Relaxed point defects in HgGeSe (P21/m)

Each is one defect in a periodic cell, named by the atoms that it adds and removes. Nearby atoms may have rearranged, and its site needn't be the most stable one. Unless it was free, the lattice is the bulk crystal's, which may come from another functional.

One Se vacancy (Ge16Hg16Se15), relaxed in r2SCAN+rVV10:
47
Lattice="8.4466 -7.8083 0.1179 0.1048 7.8083 -8.8479 17.1028 15.6167 -17.4601" pbc="T T T"
Ge 17.99 20.481 -24.969
Se 24.681 14.596 -24.85
Se 20.5 18.537 -24.866
Ge 22.248 16.595 -24.827
Hg 18.377 16.595 -22.478
Hg 22.344 12.435 -22.07
Hg 20.391 14.647 -21.57
Hg 16.121 18.357 -21.605
Ge 12.128 14.795 -18.78
Ge 20.575 10.587 -18.662
Se 18.248 12.764 -18.721
Ge 16.387 14.647 -18.742
Se 14.009 16.595 -18.739
Ge 17.73 8.787 -16.504
Se 16.114 6.845 -16.174
Ge 13.561 8.787 -16.15
Se 11.874 10.734 -16.199
Se 16.114 10.729 -16.174
Ge 9.438 12.71 -16.239
Ge 13.618 12.713 -16.19
Se 20.395 6.846 -16.018
Hg 13.793 5.139 -13.34
Hg 13.74 8.787 -13.266
Hg 18.072 4.995 -13.219
Hg 9.31 8.787 -13.198
Hg 11.516 6.914 -12.812
Hg 16.016 7.026 -12.757
Hg 11.516 10.66 -12.812
Hg 7.39 10.991 -12.81
Ge 7.835 2.927 -10.012
Ge 11.699 3.221 -9.981
Se 9.696 4.811 -9.991
Se 13.575 5.025 -10.036
Se 5.527 8.787 -10.027
Ge 7.664 7.401 -9.938
Ge 16.11 2.365 -9.82
Ge 5.066 4.862 -7.46
Se 11.769 -0.968 -7.351
Se 7.578 2.979 -7.39
Ge 9.285 0.979 -7.334
Hg 9.52 -3.038 -4.489
Hg 5.445 0.979 -4.482
Hg 3.288 2.927 -4.11
Hg 7.286 -1.225 -3.962
Se 5.024 -3.067 -1.306
Ge 3.147 -1.264 -1.251
Se 0.962 0.979 -1.217
